Relaxed structures from a DFT study of Mn on Si's site in SiGe (F-43m)

They can include metastable forms and reference structures, such as a clean host or a free molecule. Learned potentials proposed many of the starting structures, and made any amorphous part.

A periodic cell (Ge108MnSi107, net moment 3 μB), relaxed in HSE06:
216
Lattice="-0.0001 0 -16.6403 16.6402 0 0.0001 0 -16.6402 0" pbc="T T T"
Ge 8.339 -13.855 -16.633
Ge 13.898 -13.898 -16.633
Ge -0.001 -11.097 -16.637
Ge 11.149 -11.148 -16.582
Ge 13.856 -8.339 -16.633
Ge 8.243 -8.243 -16.632
Ge 2.769 -2.769 -16.638
Ge 0.011 -0.012 -16.636
Ge 11.097 0.001 -16.637
Si 1.392 -15.258 -15.251
Si 6.941 -15.247 -15.257
Si 4.161 -12.48 -15.254
Si 1.386 -9.708 -15.253
Si 6.939 -9.713 -15.257
Si 4.161 -6.935 -15.258
Si 9.713 -6.939 -15.257
Si 15.247 -6.941 -15.257
Si 1.387 -4.163 -15.255
Si 6.935 -4.161 -15.258
Si 12.48 -4.162 -15.254
Si 4.163 -1.387 -15.255
Si 9.708 -1.386 -15.253
Si 15.258 -1.392 -15.251
Si 12.489 -15.262 -15.245
Si 9.749 -12.509 -15.224
Si 15.262 -12.489 -15.245
Si 12.51 -9.749 -15.224
Ge 8.323 -16.638 -13.867
Ge 0.008 -13.872 -13.862
Ge 5.552 -13.865 -13.869
Ge 2.774 -11.095 -13.867
Ge 8.339 -11.101 -13.878
Ge 5.545 -8.321 -13.866
Ge 11.101 -8.339 -13.878
Ge 16.638 -8.323 -13.867
Ge 13.865 -5.552 -13.869
Ge 2.774 -5.549 -13.868
Ge 8.321 -5.546 -13.866
Ge 0.002 -2.779 -13.865
Ge 5.549 -2.774 -13.868
Ge 11.095 -2.774 -13.867
Ge 2.779 -0.002 -13.865
Ge 13.872 -0.008 -13.861
Ge 11.101 -13.899 -13.835
Ge 13.899 -11.101 -13.835
Si 4.165 -15.253 -12.481
Si 9.711 -15.273 -12.461
Si 15.257 -15.257 -12.477
Si 1.392 -12.483 -12.476
Si 6.941 -12.477 -12.486
Si 12.489 -12.489 -12.472
Si 4.159 -9.71 -12.479
Si 9.71 -9.71 -12.482
Si 15.273 -9.711 -12.461
Si 1.385 -6.935 -12.483
Si 6.937 -6.937 -12.483
Si 12.477 -6.941 -12.486
Si 4.16 -4.16 -12.484
Si 9.71 -4.159 -12.479
Si 15.253 -4.165 -12.481
Si 1.388 -1.389 -12.48
Si 6.935 -1.385 -12.483
Si 12.483 -1.392 -12.476
Ge 2.779 -13.869 -11.092
Ge 8.323 -13.867 -11.095
Ge 13.872 -13.872 -11.085
Ge 0.012 -11.098 -11.082
Ge 5.55 -11.095 -11.097
Ge 11.097 -11.097 -11.094
Ge 2.771 -8.32 -11.096
Ge 8.323 -8.323 -11.096
Ge 13.867 -8.323 -11.095
Ge 11.095 -5.55 -11.097
Ge 0 -5.549 -11.094
Ge 5.546 -5.546 -11.099
Ge 2.774 -2.774 -11.094
Ge 8.32 -2.771 -11.096
Ge 13.869 -2.779 -11.091
Ge 0.003 -0.003 -11.091
Ge 5.549 0 -11.094
Ge 11.098 -0.012 -11.082
Si 1.388 -15.254 -9.705
Si 6.935 -15.251 -9.708
Si 12.483 -15.258 -9.701
Si 4.163 -12.479 -9.707
Si 9.708 -12.481 -9.708
Si 15.258 -12.483 -9.701
Si 1.389 -9.707 -9.705
Si 6.933 -9.706 -9.709
Si 12.481 -9.708 -9.708
Si 4.157 -6.931 -9.713
Si 9.706 -6.933 -9.709
Si 15.251 -6.935 -9.708
Si 1.385 -4.161 -9.708
Si 6.931 -4.157 -9.713
Si 12.479 -4.163 -9.707
Si 4.16 -1.385 -9.708
Si 9.707 -1.389 -9.705
Si 15.254 -1.389 -9.705
Ge 8.32 -16.638 -8.322
Ge 0.002 -13.869 -8.315
Ge 5.549 -13.866 -8.32
Ge 11.095 -13.867 -8.32
Ge 2.768 -11.096 -8.325
Ge 8.32 -11.093 -8.323
Ge 13.867 -11.095 -8.32
Ge 5.542 -8.318 -8.328
Ge 11.093 -8.321 -8.323
Ge 16.638 -8.32 -8.322
Ge 2.771 -5.546 -8.322
Ge 8.318 -5.542 -8.328
Ge 13.866 -5.549 -8.32
Ge 0 -2.774 -8.319
Ge 5.546 -2.771 -8.322
Ge 11.096 -2.768 -8.325
Ge 2.774 0 -8.319
Ge 13.869 -0.002 -8.315
Si 9.71 -15.255 -6.935
Si 15.253 -15.253 -6.928
Si 4.16 -15.25 -6.933
Si 1.386 -12.479 -6.93
Si 6.935 -12.476 -6.933
Si 12.48 -12.48 -6.932
Si 4.144 -9.7 -6.95
Si 9.704 -9.704 -6.936
Si 15.255 -9.71 -6.935
Si 1.381 -6.931 -6.936
Si 6.926 -6.926 -6.945
Si 12.476 -6.935 -6.933
Si 4.157 -4.157 -6.936
Si 15.25 -4.16 -6.933
Si 9.7 -4.144 -6.95
Si 1.385 -1.385 -6.933
Si 6.931 -1.381 -6.936
Si 12.479 -1.386 -6.93
Ge 5.52 -11.091 -5.573
Ge 2.765 -8.318 -5.551
Ge 8.311 -8.312 -5.563
Ge 5.543 -5.543 -5.55
Ge 11.091 -5.521 -5.573
Ge 8.318 -2.765 -5.551
Ge 5.546 -16.635 -5.547
Ge 11.095 -16.637 -5.543
Ge 2.774 -13.866 -5.545
Ge 8.321 -13.868 -5.548
Ge 13.865 -13.865 -5.542
Ge 11.091 -11.091 -5.549
Ge 16.637 -11.095 -5.543
Ge 13.868 -8.321 -5.548
Ge 16.635 -5.546 -5.547
Ge 2.771 -2.771 -5.548
Ge 13.866 -2.774 -5.544
Ge 0 0 -5.544
Si 1.385 -15.251 -4.159
Si 6.937 -15.251 -4.157
Si 12.477 -15.247 -4.152
Si 4.161 -12.476 -4.159
Si 9.712 -12.476 -4.155
Si 15.247 -12.477 -4.153
Si 1.384 -9.706 -4.16
Si 6.895 -9.691 -4.199
Si 12.476 -9.712 -4.155
Si 4.149 -6.926 -4.167
Si 9.691 -6.896 -4.198
Si 15.251 -6.937 -4.157
Si 1.381 -4.157 -4.162
Si 12.476 -4.161 -4.159
Si 6.927 -4.149 -4.167
Si 4.157 -1.381 -4.162
Si 9.706 -1.384 -4.16
Si 15.251 -1.385 -4.158
Ge 8.243 -11.099 -2.852
Ge 11.099 -8.243 -2.851
Ge 2.771 -16.638 -2.774
Ge 8.323 -16.638 -2.771
Ge 13.867 -16.638 -2.77
Ge 5.546 -13.867 -2.772
Ge 11.101 -13.855 -2.754
Ge 16.638 -13.867 -2.77
Ge 2.77 -11.093 -2.773
Ge 13.855 -11.101 -2.754
Ge 5.531 -8.312 -2.782
Ge 16.638 -8.323 -2.77
Ge 2.765 -5.542 -2.776
Ge 8.312 -5.531 -2.782
Ge 13.867 -5.546 -2.772
Ge 5.542 -2.765 -2.776
Ge 11.093 -2.77 -2.773
Ge 16.638 -2.771 -2.774
Si 4.159 -15.255 -1.384
Si 9.71 -15.252 -1.384
Si 15.272 -15.272 -1.382
Si 1.386 -12.481 -1.385
Si 6.939 -12.476 -1.382
Si 4.157 -9.704 -1.389
Mn 9.734 -9.734 -1.36
Si 15.252 -9.71 -1.384
Si 1.384 -6.933 -1.388
Si 6.896 -6.897 -1.403
Si 12.476 -6.939 -1.382
Si 9.704 -4.157 -1.389
Si 15.255 -4.159 -1.383
Si 4.144 -4.144 -1.394
Si 1.389 -1.389 -1.387
Si 6.933 -1.384 -1.388
Si 12.481 -1.386 -1.385
Si 12.508 -12.508 -1.344
Ge 5.551 -16.637 0.001
Ge 2.774 -13.867 0.001
Ge 5.545 -11.091 -0.003
Ge 2.771 -8.321 -0.001
Ge 16.637 -5.551 0.002
Ge 5.521 -5.521 -0.003
Ge 11.091 -5.545 -0.003
Ge 8.321 -2.77 -0.001
Ge 13.867 -2.774 0.001

A periodic cell (Ge108MnSi107, charge +1, net moment 2 μB), relaxed in HSE06:
216
Lattice="-0.0001 0 -16.6403 16.6402 0 0.0001 0 -16.6402 0" pbc="T T T"
Ge 16.571 -16.571 -16.57
Ge 13.853 -13.853 -16.634
Ge 11.091 -11.091 -16.638
Ge 8.323 -8.323 -16.638
Ge 5.56 -5.56 -16.634
Ge 2.842 -2.842 -16.572
Si 6.937 -15.25 -15.25
Si 12.477 -15.254 -15.254
Si 4.163 -12.476 -15.25
Si 9.707 -12.479 -15.253
Si 15.254 -12.477 -15.254
Si 1.387 -9.707 -15.252
Si 6.934 -9.707 -15.253
Si 12.479 -9.707 -15.253
Si 4.159 -6.937 -15.254
Si 9.707 -6.935 -15.253
Si 15.25 -6.937 -15.25
Si 6.936 -4.159 -15.254
Si 12.476 -4.163 -15.25
Si 9.707 -1.387 -15.252
Si 1.399 -15.236 -15.236
Si 1.374 -4.177 -15.237
Si 4.177 -1.375 -15.237
Si 15.236 -1.399 -15.236
Ge 13.853 -16.634 -13.853
Ge 5.547 -13.866 -13.866
Ge 11.092 -13.865 -13.865
Ge 16.634 -13.853 -13.853
Ge 2.774 -11.091 -13.866
Ge 8.32 -11.093 -13.866
Ge 13.865 -11.092 -13.865
Ge -0.001 -8.322 -13.866
Ge 5.549 -8.321 -13.865
Ge 11.093 -8.32 -13.866
Ge 2.779 -5.56 -13.853
Ge 8.321 -5.549 -13.865
Ge 13.866 -5.547 -13.866
Ge 0 -2.773 -13.857
Ge 5.56 -2.78 -13.853
Ge 11.091 -2.774 -13.866
Ge 2.773 0 -13.857
Ge 8.322 0.001 -13.866
Si 4.163 -15.25 -12.476
Si 9.707 -15.253 -12.479
Si 15.254 -15.254 -12.477
Si 1.392 -12.473 -12.473
Si 6.934 -12.48 -12.48
Si 12.48 -12.48 -12.48
Si 4.161 -9.707 -12.479
Si 9.707 -9.707 -12.48
Si 15.253 -9.707 -12.479
Si 1.382 -6.941 -12.473
Si 6.933 -6.933 -12.48
Si 12.48 -6.934 -12.48
Si 4.159 -4.159 -12.477
Si 9.707 -4.161 -12.479
Si 15.25 -4.163 -12.476
Si 1.387 -1.387 -12.474
Si 6.941 -1.382 -12.473
Si 12.473 -1.392 -12.473
Ge 11.091 -16.638 -11.091
Ge 2.774 -13.866 -11.091
Ge 8.32 -13.866 -11.093
Ge 13.865 -13.865 -11.092
Ge 5.548 -11.093 -11.093
Ge 11.093 -11.093 -11.093
Ge 16.638 -11.091 -11.091
Ge 2.776 -8.323 -11.091
Ge 8.321 -8.321 -11.093
Ge 13.866 -8.32 -11.093
Ge -0.001 -5.548 -11.092
Ge 5.549 -5.549 -11.092
Ge 11.093 -5.548 -11.093
Ge 2.774 -2.774 -11.09
Ge 8.323 -2.776 -11.091
Ge 13.866 -2.774 -11.091
Ge 0 0 -11.09
Ge 5.548 0.001 -11.091
Si 1.387 -15.252 -9.707
Si 6.934 -15.253 -9.707
Si 12.479 -15.253 -9.707
Si 4.161 -12.479 -9.707
Si 9.707 -12.48 -9.707
Si 15.253 -12.479 -9.707
Si 1.387 -9.707 -9.707
Si 6.934 -9.707 -9.707
Si 12.48 -9.707 -9.707
Si 4.161 -6.934 -9.707
Si 9.707 -6.934 -9.707
Si 15.253 -6.934 -9.707
Si 1.387 -4.162 -9.707
Si 6.934 -4.161 -9.707
Si 12.479 -4.161 -9.707
Si 4.162 -1.387 -9.707
Si 9.707 -1.387 -9.707
Si 15.252 -1.387 -9.707
Ge 8.323 -16.638 -8.323
Ge -0.001 -13.866 -8.322
Ge 5.549 -13.865 -8.321
Ge 11.093 -13.866 -8.32
Ge 2.776 -11.091 -8.323
Ge 8.321 -11.093 -8.32
Ge 13.866 -11.093 -8.32
Ge 5.548 -8.32 -8.32
Ge 11.093 -8.321 -8.32
Ge 16.638 -8.323 -8.323
Ge 2.774 -5.548 -8.322
Ge 8.32 -5.548 -8.32
Ge 13.865 -5.549 -8.321
Ge 0 -2.774 -8.324
Ge 5.548 -2.774 -8.322
Ge 11.091 -2.776 -8.323
Ge 2.774 0 -8.323
Ge 13.866 0.001 -8.322
Si 4.159 -15.254 -6.937
Si 9.707 -15.253 -6.934
Si 15.251 -15.251 -6.937
Si 1.382 -12.473 -6.941
Si 6.934 -12.48 -6.933
Si 12.48 -12.48 -6.934
Si 4.161 -9.707 -6.934
Si 9.707 -9.707 -6.934
Si 15.253 -9.707 -6.934
Si 1.392 -6.941 -6.941
Si 6.934 -6.934 -6.934
Si 12.48 -6.934 -6.933
Si 4.163 -4.163 -6.937
Si 9.707 -4.161 -6.934
Si 15.254 -4.159 -6.937
Si 1.387 -1.387 -6.94
Si 6.941 -1.392 -6.941
Si 12.473 -1.382 -6.941
Ge 5.561 -16.634 -5.561
Ge 2.78 -13.853 -5.561
Ge 16.634 -5.561 -5.561
Ge 2.773 -2.773 -5.556
Ge 13.853 -2.78 -5.56
Ge 0 0 -5.556
Ge 8.322 -13.865 -5.549
Ge 13.867 -13.867 -5.547
Ge -0.001 -11.092 -5.548
Ge 5.549 -11.092 -5.549
Ge 11.093 -11.093 -5.548
Ge 2.774 -8.322 -5.548
Ge 8.32 -8.32 -5.548
Ge 13.865 -8.322 -5.549
Ge 5.547 -5.547 -5.547
Ge 11.092 -5.549 -5.549
Ge 8.322 -2.774 -5.548
Ge 11.092 0.001 -5.548
Si 6.937 -15.254 -4.159
Si 12.477 -15.251 -4.163
Si 1.375 -15.236 -4.177
Si 4.159 -12.477 -4.159
Si 9.707 -12.479 -4.161
Si 15.251 -12.477 -4.163
Si 1.387 -9.707 -4.162
Si 6.934 -9.707 -4.161
Si 12.479 -9.707 -4.161
Si 4.163 -6.937 -4.163
Si 9.707 -6.934 -4.161
Si 15.254 -6.937 -4.159
Si 1.399 -4.178 -4.178
Si 6.937 -4.163 -4.163
Si 12.477 -4.159 -4.159
Si 4.178 -1.399 -4.178
Si 9.707 -1.387 -4.162
Si 15.236 -1.375 -4.177
Ge 2.844 -16.571 -2.843
Ge 0 -13.857 -2.773
Ge 5.561 -13.853 -2.78
Ge 11.092 -13.866 -2.774
Ge 2.774 -11.09 -2.774
Ge 8.323 -11.091 -2.776
Ge 13.866 -11.092 -2.774
Ge 0 -8.324 -2.774
Ge 5.548 -8.322 -2.774
Ge 11.091 -8.323 -2.776
Ge 2.773 -5.557 -2.773
Ge 13.853 -5.561 -2.78
Ge 8.322 -5.548 -2.774
Ge 5.557 -2.773 -2.773
Ge 11.09 -2.774 -2.774
Ge 16.571 -2.844 -2.843
Ge 8.324 0 -2.774
Ge 13.857 0 -2.773
Si 9.707 -15.252 -1.387
Si 4.178 -15.236 -1.374
Si 15.236 -15.236 -1.398
Si 1.387 -12.474 -1.387
Si 6.941 -12.473 -1.382
Si 12.473 -12.473 -1.391
Si 4.162 -9.707 -1.387
Si 9.707 -9.707 -1.387
Si 15.252 -9.707 -1.387
Si 1.387 -6.94 -1.387
Si 6.941 -6.941 -1.392
Si 12.473 -6.941 -1.382
Si 4.177 -4.177 -1.399
Si 9.707 -4.162 -1.387
Si 15.236 -4.178 -1.374
Mn 1.386 -1.386 -1.387
Si 6.94 -1.387 -1.387
Si 12.474 -1.387 -1.386
Ge 2.774 -13.857 0
Ge 8.322 -13.866 0.001
Ge 0 -11.09 0.001
Ge 5.548 -11.091 0.001
Ge 2.774 -8.324 0
Ge 13.866 -8.322 0.001
Ge 0 -5.557 0
Ge 11.091 -5.548 0.001
Ge 8.324 -2.774 0
Ge 13.857 -2.773 0
Ge 5.557 0 0
Ge 11.09 0 0.001

A periodic cell (Ge108MnSi107, charge -2, net moment 5 μB), relaxed in HSE06:
216
Lattice="-0.0001 0 -16.6403 16.6402 0 0.0001 0 -16.6402 0" pbc="T T T"
Ge 16.605 -16.605 -16.604
Ge 2.809 -2.809 -16.605
Si 6.923 -15.263 -15.263
Si 12.484 -15.252 -15.252
Si 4.15 -12.491 -15.263
Si 9.706 -12.482 -15.253
Si 15.252 -12.484 -15.252
Si 1.387 -9.707 -15.255
Si 6.932 -9.708 -15.253
Si 12.482 -9.706 -15.253
Si 4.162 -6.93 -15.252
Si 9.708 -6.932 -15.253
Si 15.263 -6.923 -15.263
Si 6.93 -4.162 -15.252
Si 12.491 -4.151 -15.263
Si 9.707 -1.387 -15.255
Si 1.349 -15.243 -15.243
Si 1.425 -4.171 -15.243
Si 4.171 -1.425 -15.243
Si 15.243 -1.349 -15.243
Ge 5.542 -13.872 -13.871
Ge 11.094 -13.868 -13.868
Ge 2.774 -11.096 -13.868
Ge 8.318 -11.095 -13.867
Ge 13.868 -11.094 -13.868
Ge -0.001 -8.318 -13.868
Ge 5.546 -8.32 -13.868
Ge 11.095 -8.318 -13.867
Ge 8.32 -5.546 -13.868
Ge 13.872 -5.542 -13.871
Ge 0.005 -2.769 -13.89
Ge 11.096 -2.774 -13.868
Ge 2.769 -0.005 -13.89
Ge 8.318 0.001 -13.868
Ge 0.01 -13.847 -13.847
Ge 2.763 -5.567 -13.846
Ge 5.567 -2.763 -13.846
Ge 13.847 -0.01 -13.847
Si 4.15 -15.263 -12.49
Si 9.706 -15.253 -12.481
Si 15.252 -15.252 -12.483
Si 1.384 -12.465 -12.464
Si 6.93 -12.484 -12.484
Si 12.481 -12.481 -12.481
Si 4.16 -9.708 -12.481
Si 9.707 -9.707 -12.481
Si 15.253 -9.706 -12.481
Si 1.389 -6.949 -12.464
Si 6.933 -6.933 -12.481
Si 12.484 -6.93 -12.484
Si 4.162 -4.162 -12.483
Si 9.708 -4.16 -12.481
Si 15.263 -4.15 -12.49
Si 1.387 -1.387 -12.491
Si 6.949 -1.389 -12.464
Si 12.465 -1.384 -12.464
Ge 2.774 -13.868 -11.095
Ge 8.318 -13.867 -11.095
Ge 13.868 -13.868 -11.094
Ge -0.001 -11.085 -11.085
Ge 5.547 -11.095 -11.095
Ge 11.094 -11.094 -11.094
Ge 2.774 -8.328 -11.085
Ge 8.32 -8.32 -11.094
Ge 13.867 -8.318 -11.095
Ge -0.001 -5.545 -11.095
Ge 5.546 -5.546 -11.094
Ge 11.095 -5.547 -11.095
Ge 2.772 -2.772 -11.098
Ge 8.328 -2.774 -11.085
Ge 13.868 -2.774 -11.095
Ge 0.001 -0.001 -11.098
Ge 5.545 0.001 -11.095
Ge 11.086 0.001 -11.085
Si 1.387 -15.255 -9.707
Si 6.932 -15.253 -9.708
Si 12.482 -15.253 -9.705
Si 4.16 -12.482 -9.708
Si 9.707 -12.481 -9.707
Si 15.253 -12.482 -9.705
Si 1.387 -9.707 -9.707
Si 6.932 -9.707 -9.707
Si 12.481 -9.707 -9.707
Si 4.16 -6.932 -9.705
Si 9.707 -6.932 -9.707
Si 15.253 -6.932 -9.708
Si 1.387 -4.158 -9.707
Si 6.932 -4.16 -9.705
Si 12.482 -4.16 -9.708
Si 4.158 -1.387 -9.707
Si 9.707 -1.387 -9.707
Si 15.255 -1.387 -9.707
Ge -0.001 -13.868 -8.318
Ge 5.545 -13.868 -8.32
Ge 11.095 -13.867 -8.318
Ge 2.774 -11.085 -8.328
Ge 8.32 -11.094 -8.319
Ge 13.867 -11.095 -8.318
Ge -0.001 -8.328 -8.328
Ge 5.547 -8.318 -8.318
Ge 11.094 -8.32 -8.319
Ge 2.774 -5.545 -8.318
Ge 8.318 -5.547 -8.318
Ge 13.868 -5.545 -8.32
Ge 0.001 -2.772 -8.315
Ge 5.545 -2.774 -8.318
Ge 11.085 -2.774 -8.328
Ge 2.772 -0.001 -8.315
Ge 8.328 0.001 -8.328
Ge 13.868 0.001 -8.318
Si 4.161 -15.252 -6.93
Si 9.708 -15.253 -6.932
Si 15.263 -15.263 -6.923
Si 1.389 -12.464 -6.949
Si 6.932 -12.481 -6.932
Si 12.484 -12.484 -6.93
Si 4.16 -9.706 -6.932
Si 9.707 -9.707 -6.932
Si 15.253 -9.708 -6.932
Si 1.384 -6.949 -6.949
Si 6.93 -6.93 -6.93
Si 12.481 -6.932 -6.932
Si 4.151 -4.151 -6.923
Si 9.706 -4.16 -6.932
Si 15.252 -4.161 -6.93
Si 1.387 -1.387 -6.922
Si 6.949 -1.384 -6.949
Si 12.464 -1.389 -6.949
Ge 2.763 -13.847 -5.567
Ge 0.011 -5.567 -5.567
Ge 13.847 -2.763 -5.567
Ge 5.567 -0.01 -5.567
Ge 8.32 -13.868 -5.545
Ge 13.872 -13.872 -5.542
Ge 0 -11.096 -5.545
Ge 5.545 -11.094 -5.545
Ge 11.095 -11.095 -5.546
Ge 2.774 -8.318 -5.545
Ge 8.319 -8.318 -5.546
Ge 13.868 -8.32 -5.545
Ge 5.542 -5.542 -5.542
Ge 11.094 -5.545 -5.545
Ge 2.769 -2.769 -5.523
Ge 8.318 -2.774 -5.545
Ge 0.005 -0.005 -5.523
Ge 11.096 0.001 -5.545
Si 6.93 -15.252 -4.161
Si 12.491 -15.263 -4.15
Si 1.425 -15.243 -4.17
Si 4.161 -12.484 -4.161
Si 9.708 -12.482 -4.16
Si 15.263 -12.491 -4.15
Si 1.387 -9.707 -4.158
Si 6.932 -9.706 -4.16
Si 12.482 -9.708 -4.16
Si 4.15 -6.923 -4.15
Si 9.706 -6.932 -4.16
Si 15.252 -6.93 -4.161
Si 1.349 -4.171 -4.17
Si 6.923 -4.15 -4.15
Si 12.484 -4.161 -4.161
Si 9.707 -1.387 -4.158
Si 15.243 -1.425 -4.17
Si 4.171 -1.349 -4.17
Ge 2.809 -16.605 -2.809
Ge 0.005 -13.891 -2.768
Ge 11.096 -13.868 -2.774
Ge 5.567 -13.847 -2.763
Ge 2.772 -11.098 -2.772
Ge 8.328 -11.085 -2.774
Ge 13.868 -11.096 -2.774
Ge 0.001 -8.316 -2.772
Ge 5.545 -8.318 -2.774
Ge 11.086 -8.328 -2.774
Ge 13.847 -5.567 -2.763
Ge 2.769 -5.523 -2.768
Ge 8.318 -5.545 -2.774
Ge 5.523 -2.769 -2.768
Ge 11.098 -2.772 -2.772
Ge 16.605 -2.809 -2.809
Ge 8.316 -0.001 -2.772
Ge 13.891 -0.005 -2.768
Si 9.707 -15.255 -1.387
Si 4.171 -15.243 -1.424
Si 1.387 -12.491 -1.387
Si 6.949 -12.465 -1.389
Si 12.464 -12.464 -1.384
Si 4.159 -9.707 -1.387
Si 9.707 -9.707 -1.387
Si 15.255 -9.707 -1.386
Si 1.387 -6.922 -1.387
Si 6.949 -6.949 -1.384
Si 12.465 -6.949 -1.389
Si 9.707 -4.158 -1.386
Si 15.243 -4.171 -1.424
Mn 1.387 -1.386 -1.387
Si 6.922 -1.387 -1.386
Si 12.491 -1.387 -1.386
Si 15.243 -15.243 -1.348
Si 4.171 -4.171 -1.349
Ge 2.769 -13.891 -0.005
Ge 8.318 -13.868 0.001
Ge 13.847 -13.847 -0.01
Ge 0.001 -11.098 -0.001
Ge 5.545 -11.096 0.001
Ge 11.085 -11.085 0.001
Ge 2.772 -8.316 -0.001
Ge 8.328 -8.328 0.001
Ge 13.868 -8.318 0.001
Ge 5.567 -5.567 -0.01
Ge 0.005 -5.523 -0.005
Ge 11.096 -5.545 0.001
Ge 8.316 -2.772 -0.001
Ge 13.891 -2.769 -0.005
Ge 5.523 -0.005 -0.005
Ge 11.098 -0.001 -0.001
